Relaxed structures from a DFT study of interstitial H in amorphous In-Ga oxide (In:Ga = 1:1)

They can include metastable forms and reference structures, such as a clean host or a free molecule. Learned potentials proposed many of the starting structures, and made any amorphous part.

A periodic cell (Ga36HIn36O108, charge -1), relaxed in HSE06:
181
Lattice="13.1634 0 0 0 13.1634 0 0 0 13.1634" pbc="T T T"
In 8.594 6.834 0.117
O 11.818 10.817 0.387
O 11.614 3.199 0.531
H 0.212 5.348 0.526
In 0.695 10.139 0.493
Ga 8.568 12.199 0.488
O 7.37 5.205 0.566
O 2.582 9.125 0.608
Ga 2.153 0.355 0.666
O 6.751 12.625 0.731
O 10.135 5.581 0.938
O 10.421 8.162 0.893
O 10.122 0.152 1.048
O 6.025 2.669 1.094
O 1.434 11.966 1.123
O 3.887 0.686 1.214
O 1.1 1.72 1.331
Ga 4.178 2.638 1.317
Ga 5.619 5.569 1.439
O 9.187 2.818 1.473
O 7.645 7.993 1.616
Ga 5.962 8.698 1.594
In 4.9 12.046 1.642
In 2.847 7.28 1.689
O 4.085 4.533 1.771
O 4.907 7.248 1.92
O 9.143 11.134 1.877
Ga 10.639 3.846 2.143
Ga 11.104 6.798 2.126
In 11.243 11.582 2.294
O 1.739 5.683 2.488
In 9.061 9.235 2.494
O 5.673 10.276 2.483
Ga 9.7 1.097 2.576
In 7.404 3.239 2.611
O 0.308 10.141 2.644
O 11.888 5.151 2.688
O 7.959 1.201 3.002
O 6.753 5.254 3.015
O 3.173 11.447 3.013
Ga 1.247 11.79 3.045
O 12.783 12.733 2.997
O 3.511 2.466 3.069
In 0.16 1.59 3.164
O 11.129 2.244 3.189
Ga 2.736 4.196 3.158
O 12.599 7.466 3.28
O 9.71 7.325 3.369
O 2.47 8.327 3.519
Ga 0.264 5.635 3.57
Ga 8.228 6.119 3.639
O 0.916 3.555 3.789
O 9.381 4.618 3.784
O 10.651 10.059 3.819
O 5.456 12.711 3.793
Ga 0.674 8.848 3.9
O 10.211 12.956 3.948
In 3.741 0.676 4.146
O 7.641 9.498 4.099
Ga 3.255 9.956 4.055
Ga 6.273 10.844 4.213
O 1.761 0.217 4.294
O 6.398 2.763 4.409
O 3.626 4.715 4.695
In 7.109 0.676 4.755
O 1.65 10.321 4.948
In 10.996 8.251 4.958
O 4.786 9.903 5.093
In 10.84 1.413 5.206
Ga 4.895 3.459 5.167
O 7.632 6.979 5.221
In 9.567 11.368 5.223
O 7.522 11.823 5.234
O 12.863 1.489 5.287
O 0.849 5.673 5.352
Ga 10.047 4.851 5.547
O 12.962 8.557 5.672
Ga 8.006 8.728 5.708
O 3.988 1.979 5.765
In 0.356 3.471 5.84
O 11.064 6.372 5.894
O 8.956 1.539 6.015
Ga 1.155 0.387 6.118
O 11.203 3.486 6.066
O 4.793 6.911 6.229
O 9.641 9.353 6.224
In 2.947 5.863 6.265
O 8.425 4.802 6.431
Ga 6.811 5.919 6.498
Ga 4.992 8.668 6.477
O 6.474 1.194 6.643
O 5.766 4.364 6.575
O 13.154 12.207 6.555
In 0.542 10.226 6.704
In 7.533 2.999 6.935
O 10.197 12.489 6.898
In 12.934 6.607 6.98
O 6.75 9.098 6.976
O 2.808 12.859 6.998
O 1.41 2.078 7.085
O 1.789 6.984 7.627
In 3.405 1.612 7.725
O 13.145 4.532 7.662
Ga 9.443 0.866 7.785
O 3.158 4.396 7.81
O 4.195 9.317 7.999
O 5.602 11.619 8.027
Ga 6.337 0.125 8.076
O 12.032 10.193 8.234
In 3.397 11.267 8.188
In 11.894 12.312 8.186
O 9.279 2.72 8.319
In 11.307 3.488 8.261
O 6.623 6.336 8.289
O 11.242 1.147 8.525
O 1.565 10.239 8.473
Ga 6.668 10.196 8.492
In 5.03 4.979 8.659
O 12.329 7.46 8.789
O 8.011 0.304 8.855
O 5.106 1.202 8.926
O 6.78 3.48 8.901
In 1.396 3.623 9.01
O 9.484 7.837 9.038
In 10.175 9.782 9.086
O 10.328 5.059 9.21
O 8.289 10.572 9.186
Ga 2.156 6.625 9.381
O 4.008 6.735 9.601
Ga 10.867 6.742 9.596
O 0.228 13.028 9.624
O 2.584 2.052 9.671
Ga 4.443 8.494 9.668
O 12.681 3.007 9.819
In 7.686 7.233 9.836
O 6.274 8.878 9.83
In 0.162 9.331 9.796
In 8.646 3.846 9.95
O 10.537 11.854 9.926
O 3.276 12.214 10.044
Ga 12.297 1.273 10.146
Ga 5.755 2.467 10.114
O 4.618 3.901 10.42
O 1.838 5.127 10.415
In 8.488 12.309 10.51
O 1.279 7.767 10.551
Ga 1.549 12.33 10.702
O 3.64 9.559 10.834
O 6.353 11.629 10.829
O 7.791 5.475 10.938
O 11.403 9.449 10.937
Ga 4.701 12.273 11.251
Ga 3.208 1.774 11.352
O 0.575 10.909 11.393
O 4.961 0.995 11.516
O 6.974 2.889 11.515
O 9.989 3.353 11.453
O 10.938 6.743 11.49
O 11.648 0.629 11.738
O 8.182 8.092 11.724
In 7.083 9.84 11.73
In 11.631 11.619 11.693
In 3.391 4.893 11.901
O 2.034 0.456 11.975
O 8.503 0.57 12.146
Ga 6.647 4.629 12.128
Ga 0.969 6.992 12.18
O 8.768 11.032 12.197
In 11.109 4.819 12.354
Ga 11.326 8.374 12.443
O 5.174 5.549 12.647
Ga 3.845 9.703 12.604
In 0.405 2.719 12.728
In 10.174 1.783 12.805
O 3.277 2.956 12.775
O 13.105 5.492 12.773
O 4.115 11.534 12.843
In 6.641 1.272 12.894
O 2.507 6.462 12.945
O 13.089 8.261 13.006
O 5.594 9.171 13.011
